Relaxed structures: Ia-3 Dy2O3(110) on P-3m1 Pr2O2S(0001)

2 cells of Dy2O3(110) on 11 of Pr2O2S(0001), with [001] along [5-4-10]; the film is strained by +1.4% and −5.0% in the plane and +1.6% along its normal. The learned potential PET-MAD placed the film on the substrate, for up to three pairs of terminations. DFT then relaxed up to 6 Å on each side of the interface, with the rest of the substrate held and the rest of the film rigid, and the same atoms of each slab alone.

The strained slab of Ia-3 Dy2O3(110) alone (80 Dy and 120 O atoms), relaxed in r2SCAN+rVV10:
200
Lattice="-1.9985 10.3843 0 -13.9892 -3.4614 0 0 0 30.72" pbc="T T F"
O -10.256 -1.757 6.605
O -4.261 5.165 6.605
O -6.98 -0.738 6.667
Dy -13.07 1.673 6.749
O -14.974 2.723 6.667
Dy -7.075 8.596 6.749
O -13.585 -3.084 6.794
O -10.962 1.214 6.755
O -7.59 3.84 6.794
O -4.967 8.137 6.755
Dy -9.283 2.578 7.022
Dy -2.317 4.34 6.991
Dy -10.31 7.802 6.991
Dy -3.288 9.501 7.022
Dy -5.515 3.531 7.212
Dy -13.509 6.992 7.212
O -14.202 0.012 7.277
O -3.503 2.482 7.262
O -11.497 5.943 7.262
O -8.207 6.935 7.277
Dy -10.426 -0.364 8.313
Dy -4.43 6.558 8.313
O -4.864 -0.775 8.62
O -1.786 0.412 8.605
O -8.815 1.276 8.619
O -12.857 2.686 8.62
O -9.78 3.874 8.605
O -2.819 8.199 8.619
Dy -14.024 -1.657 8.676
Dy -6.997 0.056 8.742
Dy -14.99 3.517 8.742
Dy -8.028 5.265 8.676
O -11.856 -2.012 8.912
O -8.607 -1.602 8.905
O -5.899 2.005 8.907
O -5.86 4.911 8.912
O -2.612 5.321 8.905
O -13.892 5.466 8.907
Dy -3.788 1.224 9.031
Dy -11.782 4.685 9.031
O -14.214 -0.068 10.316
O -8.219 6.855 10.316
O -10.879 0.558 10.412
Dy -9.491 2.447 10.434
O -4.884 7.481 10.412
Dy -3.496 9.369 10.435
O -3.66 2.832 10.562
O -11.653 6.293 10.562
Dy -12.796 1.669 10.671
Dy -5.811 3.437 10.667
Dy -13.805 6.898 10.667
Dy -6.801 8.591 10.671
O -13.952 -2.896 10.753
O -7.957 4.027 10.753
O -6.719 -0.656 10.874
O -14.713 2.805 10.874
Dy -2.125 4.391 10.905
Dy -10.119 7.852 10.905
O -3.382 -0.04 10.993
O -11.376 3.422 10.993
Dy -13.818 -1.259 12.289
Dy -7.823 5.664 12.289
O -9.022 1.57 12.414
O -5.748 1.934 12.361
O -13.742 5.395 12.361
O -3.026 8.493 12.414
O -11.703 -2.082 12.455
Dy -3.567 1.573 12.536
O -5.707 4.841 12.455
Dy -11.561 5.034 12.536
Dy -10.607 -0.112 12.57
Dy -4.611 6.811 12.57
O -8.818 -1.347 12.661
O -12.729 0.686 12.724
O -1.825 2.939 12.704
O -2.822 5.576 12.661
O -9.819 6.401 12.704
O -6.734 7.609 12.724
Dy -7.221 0.326 12.817
Dy -15.215 3.787 12.817
O -3.312 0.016 14.117
O -11.306 3.478 14.117
O -14.039 -2.479 14.187
Dy -6.026 3.381 14.169
O -8.043 4.443 14.187
Dy -14.02 6.843 14.169
O -6.637 -1.116 14.406
O -14.631 2.345 14.406
Dy -9.303 2.556 14.45
Dy -2.307 4.287 14.45
Dy -10.301 7.748 14.45
Dy -3.308 9.479 14.45
O -3.976 2.767 14.495
O -11.969 6.229 14.495
O -10.562 0.669 14.712
Dy -12.579 1.731 14.73
O -4.566 7.591 14.712
Dy -6.584 8.654 14.73
O -7.302 1.634 14.783
O -15.296 5.096 14.783
Dy -3.391 1.325 16.082
Dy -11.385 4.786 16.082
O -11.871 -2.496 16.175
O -8.785 -1.288 16.196
O -1.792 2.996 16.238
O -5.875 4.427 16.175
O -2.789 5.635 16.196
O -9.786 6.458 16.238
Dy -13.994 -1.7 16.329
Dy -7.998 5.223 16.329
Dy -7.044 0.08 16.362
O -12.897 0.272 16.445
Dy -15.037 3.541 16.362
O -6.902 7.195 16.445
O -4.865 -0.28 16.539
O -1.59 0.081 16.486
O -12.859 3.181 16.539
O -9.584 3.542 16.486
Dy -10.782 -0.55 16.611
Dy -4.786 6.372 16.611
O -7.212 1.681 17.921
O -15.206 5.142 17.921
O -3.888 2.304 18.031
Dy -2.483 4.185 17.994
O -11.882 5.765 18.031
Dy -10.477 7.647 17.994
O -10.657 1.096 18.132
O -4.661 8.019 18.132
Dy -12.801 1.693 18.246
Dy -5.803 3.421 18.246
Dy -13.797 6.882 18.246
Dy -6.806 8.616 18.246
O -6.952 -1.173 18.361
O -14.945 2.288 18.361
O -13.715 -2.383 18.462
Dy -9.124 2.658 18.497
O -7.72 4.539 18.462
Dy -3.129 9.581 18.497
O -10.393 -1.76 18.57
O -4.397 5.163 18.57
O -12.733 0.182 19.932
Dy -6.822 0.499 19.882
Dy -14.816 3.96 19.882
O -6.737 7.105 19.932
O -4.697 -0.342 20.022
O -12.691 3.119 20.022
O -2.002 3.28 19.993
O -9.996 6.742 19.993
Dy -10.539 -0.156 20.127
Dy -4.543 6.767 20.127
Dy -3.608 1.62 20.154
Dy -11.602 5.082 20.154
O -1.817 0.384 20.279
O -8.816 1.235 20.317
O -5.729 2.454 20.348
O -9.81 3.846 20.279
O -13.723 5.915 20.348
O -2.821 8.158 20.317
Dy -14.21 -1.433 20.387
Dy -8.215 5.49 20.387
O -10.28 -1.726 21.734
O -7.031 -0.776 21.722
Dy -12.991 1.638 21.726
O -15.025 2.685 21.722
O -4.284 5.197 21.734
Dy -6.995 8.561 21.726
O -13.645 -2.852 22.052
O -10.971 0.99 22.068
O -7.65 4.071 22.052
Dy -2.29 4.269 22.055
Dy -10.284 7.73 22.055
O -4.975 7.913 22.068
Dy -9.328 2.521 22.184
Dy -3.332 9.444 22.184
O -3.546 2.361 22.319
O -11.539 5.822 22.319
O -14.269 -0.105 22.387
O -8.274 6.818 22.387
Dy -5.593 3.441 22.45
Dy -13.587 6.903 22.45
Dy -10.295 -0.502 23.611
Dy -4.3 6.421 23.611
O -4.828 -0.735 23.65
O -8.785 1.116 23.711
O -12.821 2.726 23.65
O -2.789 8.039 23.711
Dy -14.008 -1.657 23.823
Dy -7.004 -0.017 23.796
Dy -14.998 3.445 23.796
Dy -8.013 5.265 23.823
O -1.746 0.544 23.947
O -9.739 4.006 23.947
O -8.473 -1.69 24.026
Dy -3.832 1.061 24.045
O -5.822 1.896 23.972
Dy -11.826 4.522 24.045
O -2.477 5.233 24.026
O -13.816 5.358 23.972
O -11.938 -1.839 24.124
O -5.942 5.084 24.124
